Relaxed structures from a DFT study of these cases:
- a 2-atom Ir cluster on Si0.5Ge0.5(100)-(2×1), with one H on each dimer atom
- a single Ir adatom on Si0.5Ge0.5(100)-(2×1), with one H on each dimer atom
- a 3-atom Ir cluster on Si0.5Ge0.5(100)-(2×1), with one H on each dimer atom

They can include metastable forms and reference structures, such as a clean host or a free molecule. Learned potentials proposed many of the starting structures, and made any amorphous part.

A slab (Ge28H24IrSi28, net moment 1 μB), relaxed in r2SCAN+rVV10 with the first 32 atoms held:
81
Lattice="11.0667 0 0 0 11.0667 0 0 0 29.1" pbc="T T F"
H 3.598 0.842 2.015
H 9.121 0.841 2.006
H 4.704 1.916 2.021
H 10.257 1.954 2.036
H 0.807 3.582 2.037
H 6.372 3.599 2.017
H 1.93 4.685 2.029
H 7.483 4.721 2.046
H 9.133 6.326 2.044
H 3.584 6.371 2
H 4.724 7.488 2.036
H 10.237 7.505 2.044
H 0.831 9.102 2.049
H 6.342 9.119 2.042
H 1.928 10.234 2.017
H 7.467 10.225 2.018
Ge 2.767 0 2.959
Ge 8.3 0 2.959
Si 0 2.767 2.959
Ge 5.533 2.767 2.959
Ge 2.767 5.533 2.959
Si 8.3 5.533 2.959
Si 0 8.3 2.959
Si 5.533 8.3 2.959
Si 1.383 1.383 4.343
Ge 6.917 1.383 4.343
Si 4.15 4.15 4.343
Ge 9.683 4.15 4.343
Si 1.383 6.917 4.343
Si 6.917 6.917 4.343
Ge 4.15 9.683 4.343
Ge 9.683 9.683 4.343
Si 2.729 2.79 5.68
Si 0.043 5.535 5.69
Ge 5.53 5.532 5.716
Ge 2.748 8.286 5.75
Si 8.283 8.296 5.676
Si 5.535 11.05 5.725
Ge -0.001 0.042 5.77
Ge 8.332 2.736 5.783
Ge 4.092 1.361 7.045
Ge 9.689 6.92 7.014
Si 1.373 4.156 7.081
Si 6.934 4.163 7.05
Si 1.395 9.704 7.088
Ge 6.946 9.676 7.123
Si 9.701 1.39 7.234
Ge 4.151 6.908 7.216
Si 8.283 5.544 8.345
Ge 5.537 2.769 8.353
Ge 0.004 8.354 8.423
Si 2.723 11.031 8.448
Si 0.003 2.848 8.496
Ge 2.703 5.483 8.605
Si 5.633 8.26 8.551
Ge 8.326 11.047 8.653
Si 1.307 1.446 9.842
Ge 9.607 4.237 9.843
Si 7.007 6.82 9.841
Si 4.284 9.663 9.825
Ge 6.778 1.424 9.933
Ge 4.229 4.074 9.91
Ge 1.281 6.957 9.963
Si 9.77 9.614 9.96
Ir 2.583 10.831 11.049
Ge 7.756 3.305 11.146
Si 6.053 5.07 11.101
Si 10.502 6.025 11.146
Ge 8.792 7.766 11.139
Si 5.016 0.434 11.238
Ge 3.2 2.296 11.241
Si 0.204 10.938 11.163
Ge 2.824 8.366 11.251
H 10.665 0.348 12.439
H 5.7 5.489 12.489
H 10.845 5.603 12.534
H 5.56 0.078 12.576
H 8.182 2.979 12.587
H 8.339 8.119 12.563
H 2.458 10.817 12.636
H 2.839 2.762 12.656

A slab (Ge28H24IrSi28, net moment 1 μB), relaxed in r2SCAN+rVV10 with the first 32 atoms held:
81
Lattice="11.0667 0 0 0 11.0667 0 0 0 29.1" pbc="T T F"
H 3.598 0.842 2.015
H 9.121 0.841 2.006
H 4.704 1.916 2.021
H 10.257 1.954 2.036
H 0.807 3.582 2.037
H 6.372 3.599 2.017
H 1.93 4.685 2.029
H 7.483 4.721 2.046
H 9.133 6.326 2.044
H 3.584 6.371 2
H 4.724 7.488 2.036
H 10.237 7.505 2.044
H 0.831 9.102 2.049
H 6.342 9.119 2.042
H 1.928 10.234 2.017
H 7.467 10.225 2.018
Ge 2.767 0 2.959
Ge 8.3 0 2.959
Si 0 2.767 2.959
Ge 5.533 2.767 2.959
Ge 2.767 5.533 2.959
Si 8.3 5.533 2.959
Si 0 8.3 2.959
Si 5.533 8.3 2.959
Si 1.383 1.383 4.343
Ge 6.917 1.383 4.343
Si 4.15 4.15 4.343
Ge 9.683 4.15 4.343
Si 1.383 6.917 4.343
Si 6.917 6.917 4.343
Ge 4.15 9.683 4.343
Ge 9.683 9.683 4.343
Si 2.729 2.801 5.68
Si 0.052 5.522 5.698
Ge 5.544 5.506 5.702
Si 8.263 8.307 5.686
Si 5.546 11.049 5.727
Ge 0.013 0.038 5.77
Ge 8.308 2.746 5.773
Ge 2.745 8.299 5.751
Ge 4.117 1.386 7.02
Ge 9.674 6.909 6.991
Si 1.373 4.141 7.119
Si 6.915 4.146 7.082
Si 1.429 9.738 7.12
Si 9.672 1.383 7.182
Ge 4.157 6.883 7.158
Ge 6.924 9.675 7.172
Si 8.279 5.543 8.344
Ge 5.527 2.748 8.417
Ge 0.002 8.352 8.373
Si 2.799 0.03 8.458
Si 11.011 2.806 8.472
Si 5.577 8.206 8.543
Ge 2.758 5.491 8.601
Ge 8.354 11.065 8.658
Si 1.267 1.437 9.827
Ge 9.615 4.242 9.836
Si 7.017 6.831 9.841
Si 4.192 9.571 9.814
Ge 1.295 6.977 9.906
Si 9.836 9.634 9.935
Ge 6.829 1.424 9.98
Ge 4.242 4.099 9.972
Ir 2.925 0.122 11.073
Si 6.091 5.09 11.132
Si 10.533 6.043 11.114
Ge 8.825 7.797 11.11
Si 5.309 0.039 11.166
Ge 2.8 2.602 11.208
Ge 7.786 3.328 11.175
Si 0.443 10.712 11.202
Ge 2.305 8.741 11.337
H 5.931 10.641 12.439
H 10.957 0.037 12.527
H 5.74 5.524 12.516
H 10.879 5.63 12.504
H 8.385 8.142 12.54
H 8.23 3.006 12.61
H 2.325 3.157 12.556
H 2.982 0.281 12.653

A slab (Ge28H24IrSi28, net moment 1 μB), relaxed in PBEsol with the first 32 atoms held:
81
Lattice="11.0667 0 0 0 11.0667 0 0 0 29.1" pbc="T T F"
H 3.598 0.842 2.015
H 9.121 0.841 2.006
H 4.704 1.916 2.021
H 10.257 1.954 2.036
H 0.807 3.582 2.037
H 6.372 3.599 2.017
H 1.93 4.685 2.029
H 7.483 4.721 2.046
H 9.133 6.326 2.044
H 3.584 6.371 2
H 4.724 7.488 2.036
H 10.237 7.505 2.044
H 0.831 9.102 2.049
H 6.342 9.119 2.042
H 1.928 10.234 2.017
H 7.467 10.225 2.018
Ge 2.767 0 2.959
Ge 8.3 0 2.959
Si 0 2.767 2.959
Ge 5.533 2.767 2.959
Ge 2.767 5.533 2.959
Si 8.3 5.533 2.959
Si 0 8.3 2.959
Si 5.533 8.3 2.959
Si 1.383 1.383 4.343
Ge 6.917 1.383 4.343
Si 4.15 4.15 4.343
Ge 9.683 4.15 4.343
Si 1.383 6.917 4.343
Si 6.917 6.917 4.343
Ge 4.15 9.683 4.343
Ge 9.683 9.683 4.343
Si 2.726 2.795 5.676
Si 0.045 5.534 5.688
Ge 5.53 5.532 5.717
Si 8.281 8.293 5.675
Si 5.533 11.051 5.725
Ge -0.001 0.045 5.771
Ge 8.334 2.735 5.788
Ge 2.747 8.284 5.751
Ge 4.089 1.365 7.04
Ge 9.691 6.919 7.012
Si 1.375 4.159 7.082
Si 6.937 4.166 7.053
Si 1.394 9.705 7.087
Ge 6.944 9.678 7.125
Si 9.704 1.389 7.24
Ge 4.142 6.898 7.221
Si 8.286 5.545 8.347
Ge 5.537 2.773 8.354
Ge 0.008 8.349 8.423
Si 2.724 11.033 8.442
Si 0.003 2.853 8.494
Si 5.633 8.244 8.548
Ge 2.686 5.492 8.624
Ge 8.329 11.048 8.659
Si 1.31 1.446 9.834
Ge 9.617 4.246 9.846
Si 7.009 6.818 9.844
Si 4.317 9.698 9.802
Ge 6.783 1.431 9.936
Ge 4.225 4.074 9.913
Ge 1.308 7.007 9.998
Si 9.769 9.605 9.955
Ir 2.6 10.83 11.019
Ge 7.761 3.316 11.146
Si 6.055 5.069 11.098
Si 10.513 6.042 11.137
Ge 8.793 7.762 11.137
Si 0.224 10.904 11.149
Si 5.024 0.442 11.239
Ge 3.21 2.285 11.244
Ge 2.911 8.359 11.308
H 10.697 0.317 12.443
H 5.705 5.494 12.497
H 10.835 5.612 12.542
H 5.572 0.064 12.583
H 8.184 2.993 12.6
H 8.341 8.12 12.572
H 2.443 10.801 12.614
H 2.853 2.74 12.676

A slab (Ge28H24IrSi28, net moment 1 μB), relaxed in rev-vdW-DF2 with the first 32 atoms held:
81
Lattice="11.0667 0 0 0 11.0667 0 0 0 29.1" pbc="T T F"
H 3.598 0.842 2.015
H 9.121 0.841 2.006
H 4.704 1.916 2.021
H 10.257 1.954 2.036
H 0.807 3.582 2.037
H 6.372 3.599 2.017
H 1.93 4.685 2.029
H 7.483 4.721 2.046
H 9.133 6.326 2.044
H 3.584 6.371 2
H 4.724 7.488 2.036
H 10.237 7.505 2.044
H 0.831 9.102 2.049
H 6.342 9.119 2.042
H 1.928 10.234 2.017
H 7.467 10.225 2.018
Ge 2.767 0 2.959
Ge 8.3 0 2.959
Si 0 2.767 2.959
Ge 5.533 2.767 2.959
Ge 2.767 5.533 2.959
Si 8.3 5.533 2.959
Si 0 8.3 2.959
Si 5.533 8.3 2.959
Si 1.383 1.383 4.343
Ge 6.917 1.383 4.343
Si 4.15 4.15 4.343
Ge 9.683 4.15 4.343
Si 1.383 6.917 4.343
Si 6.917 6.917 4.343
Ge 4.15 9.683 4.343
Ge 9.683 9.683 4.343
Si 2.724 2.798 5.689
Si 0.045 5.536 5.708
Ge 5.538 5.527 5.738
Si 8.278 8.287 5.698
Si 5.529 11.05 5.75
Ge 0.005 0.045 5.792
Ge 8.335 2.736 5.816
Ge 2.747 8.283 5.774
Ge 4.087 1.376 7.076
Si 1.373 4.154 7.11
Si 6.942 4.167 7.103
Ge 9.695 6.922 7.058
Si 1.39 9.7 7.125
Ge 6.927 9.663 7.169
Si 9.712 1.389 7.278
Ge 4.14 6.888 7.263
Ge 5.538 2.778 8.424
Si 8.291 5.544 8.41
Si 0.021 2.843 8.55
Ge 0.028 8.335 8.496
Si 2.725 11.022 8.492
Si 5.611 8.233 8.64
Ge 2.66 5.496 8.679
Ge 8.334 11.036 8.701
Si 4.301 9.755 9.843
Si 1.327 1.424 9.909
Ge 9.652 4.261 9.922
Si 7.015 6.812 9.927
Ge 6.811 1.432 10.009
Ge 4.217 4.091 9.995
Si 9.767 9.602 10.021
Ge 1.397 7.078 10.109
Si 6.057 5.077 11.206
Si 10.577 6.058 11.225
Ge 8.805 7.762 11.238
Ir 2.581 10.766 11.155
Si 0.198 10.918 11.233
Si 5.037 0.453 11.334
Ge 7.793 3.322 11.255
Ge 3.23 2.271 11.35
Ge 3.022 8.31 11.614
H 10.645 0.37 12.499
H 5.702 5.514 12.598
H 10.871 5.603 12.627
H 5.595 0.028 12.658
H 8.219 2.978 12.711
H 8.338 8.138 12.671
H 2.846 2.727 12.783
H 2.471 10.692 12.753

A slab (Ge28H24Ir2Si28), relaxed in r2SCAN+rVV10 with the first 32 atoms held:
82
Lattice="11.0667 0 0 0 11.0667 0 0 0 29.1" pbc="T T F"
H 3.598 0.842 2.015
H 9.121 0.841 2.006
H 4.704 1.916 2.021
H 10.257 1.954 2.036
H 0.807 3.582 2.037
H 6.372 3.599 2.017
H 1.93 4.685 2.029
H 7.483 4.721 2.046
H 9.133 6.326 2.044
H 3.584 6.371 2
H 4.724 7.488 2.036
H 10.237 7.505 2.044
H 0.831 9.102 2.049
H 6.342 9.119 2.042
H 1.928 10.234 2.017
H 7.467 10.225 2.018
Ge 2.767 0 2.959
Ge 8.3 0 2.959
Si 0 2.767 2.959
Ge 5.533 2.767 2.959
Ge 2.767 5.533 2.959
Si 8.3 5.533 2.959
Si 0 8.3 2.959
Si 5.533 8.3 2.959
Si 1.383 1.383 4.343
Ge 6.917 1.383 4.343
Si 4.15 4.15 4.343
Ge 9.683 4.15 4.343
Si 1.383 6.917 4.343
Si 6.917 6.917 4.343
Ge 4.15 9.683 4.343
Ge 9.683 9.683 4.343
Si 2.744 2.772 5.691
Ge 5.608 5.441 5.665
Si 0.03 5.547 5.705
Si 8.254 8.308 5.695
Si 5.54 11.057 5.732
Ge 0.015 0.047 5.75
Ge 8.306 2.758 5.802
Ge 2.76 8.274 5.753
Ge 9.643 6.932 7.043
Ge 4.11 1.339 7.082
Si 1.36 4.133 7.065
Ge 4.177 6.735 7.07
Si 1.449 9.776 7.099
Si 9.684 1.382 7.178
Si 6.959 4.191 7.166
Ge 6.908 9.682 7.183
Ge 5.583 2.712 8.444
Si 10.906 2.956 8.416
Ge 0.061 8.344 8.356
Si 5.314 8.286 8.416
Si 8.14 5.763 8.503
Si 2.606 0.188 8.58
Ge 2.843 5.322 8.557
Ge 8.496 10.956 8.679
Si 3.297 8.985 9.374
Ge 1.631 7.052 9.744
Si 1.169 1.649 9.754
Ge 9.65 4.449 9.823
Ge 7.054 1.426 9.937
Si 10.054 9.617 10.046
Ge 4.293 3.958 10.07
Si 7.096 6.986 10.341
Ir 5.441 8.697 10.685
Si 5.489 10.981 10.948
Ir 3.215 10.658 11.048
Si 10.894 6.112 11.119
Si 0.704 10.916 11.132
Ge 2.965 2.171 11.193
Ge 7.93 3.35 11.229
Si 6.132 5.007 11.298
Ge 9.163 7.776 11.341
Ge 3.179 8.206 11.756
H 6.449 9.61 11.773
H 0.305 5.542 12.412
H 0.157 0.227 12.47
H 2.522 2.68 12.576
H 8.414 2.919 12.623
H 5.742 5.219 12.724
H 3.169 10.693 12.654
H 8.924 8.171 12.806

A slab (Ge28H24Ir2Si28), relaxed in PBEsol with the first 32 atoms held:
82
Lattice="11.0667 0 0 0 11.0667 0 0 0 29.1" pbc="T T F"
H 3.598 0.842 2.015
H 9.121 0.841 2.006
H 4.704 1.916 2.021
H 10.257 1.954 2.036
H 0.807 3.582 2.037
H 6.372 3.599 2.017
H 1.93 4.685 2.029
H 7.483 4.721 2.046
H 9.133 6.326 2.044
H 3.584 6.371 2
H 4.724 7.488 2.036
H 10.237 7.505 2.044
H 0.831 9.102 2.049
H 6.342 9.119 2.042
H 1.928 10.234 2.017
H 7.467 10.225 2.018
Ge 2.767 0 2.959
Ge 8.3 0 2.959
Si 0 2.767 2.959
Ge 5.533 2.767 2.959
Ge 2.767 5.533 2.959
Si 8.3 5.533 2.959
Si 0 8.3 2.959
Si 5.533 8.3 2.959
Si 1.383 1.383 4.343
Ge 6.917 1.383 4.343
Si 4.15 4.15 4.343
Ge 9.683 4.15 4.343
Si 1.383 6.917 4.343
Si 6.917 6.917 4.343
Ge 4.15 9.683 4.343
Ge 9.683 9.683 4.343
Si 2.744 2.771 5.686
Ge 5.604 5.446 5.673
Si 0.031 5.546 5.701
Si 8.261 8.303 5.684
Si 5.539 11.055 5.731
Ge 0.023 0.039 5.756
Ge 8.307 2.757 5.803
Ge 2.761 8.276 5.762
Ge 9.642 6.928 7.041
Ge 4.094 1.325 7.08
Si 1.364 4.135 7.056
Ge 4.174 6.746 7.092
Si 1.461 9.777 7.117
Si 9.691 1.384 7.176
Si 6.959 4.187 7.169
Ge 6.927 9.681 7.165
Ge 5.574 2.7 8.437
Si 10.889 2.985 8.402
Ge 0.073 8.325 8.361
Si 5.384 8.27 8.432
Si 8.111 5.782 8.496
Si 2.585 0.195 8.592
Ge 2.837 5.313 8.568
Ge 8.51 10.944 8.665
Si 3.296 8.954 9.362
Si 1.144 1.673 9.745
Ge 9.635 4.477 9.816
Ge 1.651 7.056 9.768
Ge 7.065 1.411 9.921
Si 10.058 9.618 10.035
Ge 4.289 3.941 10.072
Si 7.072 6.962 10.356
Ir 5.427 8.665 10.76
Si 5.434 10.955 10.862
Ir 3.173 10.655 11.016
Si 10.881 6.137 11.124
Si 0.698 10.921 11.114
Ge 2.965 2.152 11.184
Ge 7.928 3.339 11.22
Si 6.132 4.978 11.294
Ge 9.143 7.795 11.331
Ge 3.211 8.25 11.851
H 6.127 8.656 12.243
H 0.248 5.552 12.442
H 0.141 0.232 12.462
H 2.535 2.661 12.585
H 8.417 2.91 12.625
H 3.105 10.718 12.631
H 5.748 5.198 12.732
H 8.887 8.188 12.806

A slab (Ge28H24Ir2Si28), relaxed in rev-vdW-DF2 with the first 32 atoms held:
82
Lattice="11.0667 0 0 0 11.0667 0 0 0 29.1" pbc="T T F"
H 3.598 0.842 2.015
H 9.121 0.841 2.006
H 4.704 1.916 2.021
H 10.257 1.954 2.036
H 0.807 3.582 2.037
H 6.372 3.599 2.017
H 1.93 4.685 2.029
H 7.483 4.721 2.046
H 9.133 6.326 2.044
H 3.584 6.371 2
H 4.724 7.488 2.036
H 10.237 7.505 2.044
H 0.831 9.102 2.049
H 6.342 9.119 2.042
H 1.928 10.234 2.017
H 7.467 10.225 2.018
Ge 2.767 0 2.959
Ge 8.3 0 2.959
Si 0 2.767 2.959
Ge 5.533 2.767 2.959
Ge 2.767 5.533 2.959
Si 8.3 5.533 2.959
Si 0 8.3 2.959
Si 5.533 8.3 2.959
Si 1.383 1.383 4.343
Ge 6.917 1.383 4.343
Si 4.15 4.15 4.343
Ge 9.683 4.15 4.343
Si 1.383 6.917 4.343
Si 6.917 6.917 4.343
Ge 4.15 9.683 4.343
Ge 9.683 9.683 4.343
Si 2.743 2.77 5.701
Ge 5.607 5.447 5.696
Si 0.035 5.548 5.718
Si 8.255 8.3 5.704
Ge 0.021 0.045 5.776
Ge 8.303 2.76 5.831
Ge 2.754 8.281 5.787
Si 5.536 11.059 5.751
Ge 4.097 1.33 7.127
Si 1.362 4.129 7.08
Ge 4.181 6.752 7.135
Ge 9.641 6.927 7.078
Si 9.688 1.382 7.215
Si 6.958 4.191 7.219
Ge 6.914 9.677 7.202
Si 1.45 9.783 7.158
Si 10.906 2.966 8.447
Ge 0.069 8.327 8.423
Ge 5.58 2.702 8.512
Si 5.361 8.29 8.505
Ge 2.839 5.305 8.61
Si 8.129 5.77 8.561
Si 2.588 0.185 8.65
Ge 8.512 10.931 8.719
Si 3.295 8.954 9.487
Si 1.15 1.663 9.816
Ge 1.649 7.039 9.835
Ge 9.658 4.455 9.892
Ge 7.073 1.391 10.01
Si 10.053 9.607 10.122
Ge 4.293 3.956 10.165
Si 7.099 6.937 10.442
Ir 5.45 8.643 10.867
Si 5.434 10.939 10.981
Ir 3.159 10.662 11.141
Si 10.908 6.109 11.231
Si 0.661 10.937 11.214
Ge 2.94 2.184 11.297
Ge 7.953 3.317 11.337
Si 6.145 4.975 11.416
Ge 9.158 7.78 11.452
Ge 3.228 8.241 12.006
H 6.132 8.61 12.368
H 0.084 0.275 12.544
H 0.293 5.508 12.534
H 2.464 2.72 12.68
H 8.464 2.883 12.741
H 5.751 5.211 12.847
H 3.087 10.732 12.761
H 8.899 8.187 12.928

A slab (Ge28H24Ir3Si28, net moment 1 μB), relaxed in r2SCAN+rVV10 with the first 32 atoms held:
83
Lattice="11.0667 0 0 0 11.0667 0 0 0 29.1" pbc="T T F"
H 3.598 0.842 2.015
H 9.121 0.841 2.006
H 4.704 1.916 2.021
H 10.257 1.954 2.036
H 0.807 3.582 2.037
H 6.372 3.599 2.017
H 1.93 4.685 2.029
H 7.483 4.721 2.046
H 9.133 6.326 2.044
H 3.584 6.371 2
H 4.724 7.488 2.036
H 10.237 7.505 2.044
H 0.831 9.102 2.049
H 6.342 9.119 2.042
H 1.928 10.234 2.017
H 7.467 10.225 2.018
Ge 2.767 0 2.959
Ge 8.3 0 2.959
Si 0 2.767 2.959
Ge 5.533 2.767 2.959
Ge 2.767 5.533 2.959
Si 8.3 5.533 2.959
Si 0 8.3 2.959
Si 5.533 8.3 2.959
Si 1.383 1.383 4.343
Ge 6.917 1.383 4.343
Si 4.15 4.15 4.343
Ge 9.683 4.15 4.343
Si 1.383 6.917 4.343
Si 6.917 6.917 4.343
Ge 4.15 9.683 4.343
Ge 9.683 9.683 4.343
Ge 0.002 0.026 5.747
Si 2.755 2.8 5.665
Si 0.039 5.544 5.703
Ge 5.532 5.51 5.725
Ge 2.752 8.268 5.739
Si 8.261 8.316 5.683
Si 5.583 11.043 5.726
Ge 8.267 2.765 5.806
Ge 4.173 1.401 7
Ge 9.675 6.962 7.017
Si 9.652 1.359 7.149
Si 1.421 4.178 7.063
Si 1.402 9.69 7.061
Si 6.837 4.134 7.174
Ge 4.149 6.877 7.196
Ge 6.96 9.679 7.196
Si 0.049 2.744 8.311
Si 8.185 5.649 8.333
Si 2.845 11.023 8.316
Ge 11.054 8.388 8.447
Ge 5.398 2.781 8.613
Si 5.554 8.257 8.552
Ge 2.752 5.464 8.657
Ge 8.441 11.026 8.721
Si 1.448 1.325 9.58
Ge 9.665 4.212 9.553
Si 4.101 9.644 9.761
Si 6.941 6.882 9.889
Ge 1.319 6.994 9.942
Ge 6.86 1.372 10.029
Si 10.034 9.79 10.122
Ge 3.892 3.958 10.276
Ge 7.842 3.431 11.037
Si 10.433 6.104 10.961
Si 5.962 5.09 11.149
Ge 8.8 7.904 11.098
Ge 2.288 8.898 11.157
Si 5.271 11.047 11.209
Ir 0.73 10.963 11.252
Ir 1.937 2.673 11.352
Si 10.789 1.807 11.766
H 0.936 4.151 11.852
Ge 3.146 0.826 12.048
Ir 10.202 3.966 12.132
H 5.914 10.234 12.284
H 2.889 8.398 12.491
H 5.882 5.484 12.589
H 8.424 8.05 12.584
H 10.484 5.576 12.654
H 8.779 4.119 12.889
H 10.567 3.569 13.633

A slab (Ge28H24Ir3Si28, net moment 1 μB), relaxed in PBEsol with the first 32 atoms held:
83
Lattice="11.0667 0 0 0 11.0667 0 0 0 29.1" pbc="T T F"
H 3.598 0.842 2.015
H 9.121 0.841 2.006
H 4.704 1.916 2.021
H 10.257 1.954 2.036
H 0.807 3.582 2.037
H 6.372 3.599 2.017
H 1.93 4.685 2.029
H 7.483 4.721 2.046
H 9.133 6.326 2.044
H 3.584 6.371 2
H 4.724 7.488 2.036
H 10.237 7.505 2.044
H 0.831 9.102 2.049
H 6.342 9.119 2.042
H 1.928 10.234 2.017
H 7.467 10.225 2.018
Ge 2.767 0 2.959
Ge 8.3 0 2.959
Si 0 2.767 2.959
Ge 5.533 2.767 2.959
Ge 2.767 5.533 2.959
Si 8.3 5.533 2.959
Si 0 8.3 2.959
Si 5.533 8.3 2.959
Si 1.383 1.383 4.343
Ge 6.917 1.383 4.343
Si 4.15 4.15 4.343
Ge 9.683 4.15 4.343
Si 1.383 6.917 4.343
Si 6.917 6.917 4.343
Ge 4.15 9.683 4.343
Ge 9.683 9.683 4.343
Ge 0.003 0.027 5.748
Si 2.754 2.801 5.661
Si 0.038 5.546 5.702
Ge 5.537 5.508 5.726
Ge 2.752 8.267 5.742
Si 8.258 8.316 5.68
Si 5.587 11.039 5.726
Ge 8.261 2.77 5.814
Ge 4.182 1.408 6.994
Ge 9.671 6.963 7.016
Si 9.646 1.354 7.148
Si 1.428 4.185 7.056
Si 1.401 9.691 7.063
Si 6.832 4.136 7.191
Ge 4.151 6.874 7.199
Ge 6.963 9.679 7.201
Si 0.057 2.74 8.289
Si 8.179 5.659 8.341
Si 2.858 11.019 8.307
Ge 11.047 8.392 8.448
Ge 5.386 2.789 8.632
Si 5.56 8.251 8.554
Ge 2.758 5.456 8.661
Ge 8.45 11.017 8.73
Si 1.45 1.325 9.545
Ge 9.673 4.203 9.53
Si 4.095 9.634 9.761
Si 6.937 6.88 9.903
Ge 1.319 6.994 9.938
Ge 6.866 1.373 10.029
Si 10.051 9.797 10.135
Ge 3.86 3.942 10.304
Si 10.425 6.107 10.938
Ge 7.85 3.434 11.03
Si 5.956 5.074 11.137
Ge 8.803 7.911 11.095
Ge 2.263 8.917 11.151
Ir 0.739 10.984 11.246
Si 5.261 11.055 11.197
Ir 1.885 2.68 11.337
Si 10.742 1.819 11.737
H 0.942 4.175 11.813
Ge 3.098 0.793 11.957
Ir 10.188 3.998 12.115
H 5.865 10.252 12.318
H 2.863 8.428 12.502
H 5.897 5.465 12.593
H 8.434 8.044 12.596
H 10.525 5.547 12.704
H 8.799 4.24 12.905
H 10.527 3.546 13.615

A slab (Ge28H24Ir3Si28, net moment 1 μB), relaxed in rev-vdW-DF2 with the first 32 atoms held:
83
Lattice="11.0667 0 0 0 11.0667 0 0 0 29.1" pbc="T T F"
H 3.598 0.842 2.015
H 9.121 0.841 2.006
H 4.704 1.916 2.021
H 10.257 1.954 2.036
H 0.807 3.582 2.037
H 6.372 3.599 2.017
H 1.93 4.685 2.029
H 7.483 4.721 2.046
H 9.133 6.326 2.044
H 3.584 6.371 2
H 4.724 7.488 2.036
H 10.237 7.505 2.044
H 0.831 9.102 2.049
H 6.342 9.119 2.042
H 1.928 10.234 2.017
H 7.467 10.225 2.018
Ge 2.767 0 2.959
Ge 8.3 0 2.959
Si 0 2.767 2.959
Ge 5.533 2.767 2.959
Ge 2.767 5.533 2.959
Si 8.3 5.533 2.959
Si 0 8.3 2.959
Si 5.533 8.3 2.959
Si 1.383 1.383 4.343
Ge 6.917 1.383 4.343
Si 4.15 4.15 4.343
Ge 9.683 4.15 4.343
Si 1.383 6.917 4.343
Si 6.917 6.917 4.343
Ge 4.15 9.683 4.343
Ge 9.683 9.683 4.343
Si 2.752 2.8 5.677
Si 0.043 5.543 5.721
Ge 5.54 5.505 5.747
Si 8.259 8.309 5.698
Si 5.582 11.043 5.746
Ge 0.006 0.03 5.774
Ge 8.265 2.769 5.839
Ge 2.746 8.27 5.763
Ge 4.172 1.405 7.037
Si 1.419 4.171 7.091
Ge 9.674 6.957 7.055
Si 1.403 9.695 7.11
Si 9.658 1.364 7.195
Si 6.836 4.134 7.232
Ge 4.149 6.875 7.237
Ge 6.961 9.677 7.23
Si 0.061 2.739 8.372
Si 8.18 5.652 8.401
Si 2.849 11.022 8.377
Ge 11.051 8.391 8.509
Si 5.552 8.261 8.608
Ge 5.39 2.786 8.69
Ge 2.754 5.444 8.707
Ge 8.452 11.022 8.778
Ge 9.669 4.207 9.639
Si 1.457 1.323 9.655
Si 4.1 9.646 9.835
Si 6.928 6.888 9.961
Ge 1.324 6.984 10.016
Ge 6.864 1.363 10.117
Si 10.037 9.796 10.203
Ge 3.869 3.951 10.384
Si 10.425 6.118 11.053
Ge 7.837 3.435 11.157
Si 5.944 5.112 11.244
Ge 8.779 7.924 11.191
Ge 2.287 8.895 11.253
Si 5.274 11.032 11.308
Ir 0.72 10.964 11.35
Ir 1.911 2.676 11.456
Si 10.751 1.813 11.877
H 0.958 4.173 11.956
Ge 3.122 0.805 12.18
Ir 10.204 3.997 12.264
H 5.924 10.186 12.369
H 2.915 8.384 12.593
H 5.862 5.53 12.688
H 8.391 8.074 12.692
H 10.525 5.6 12.786
H 8.811 4.217 13.07
H 10.579 3.601 13.775
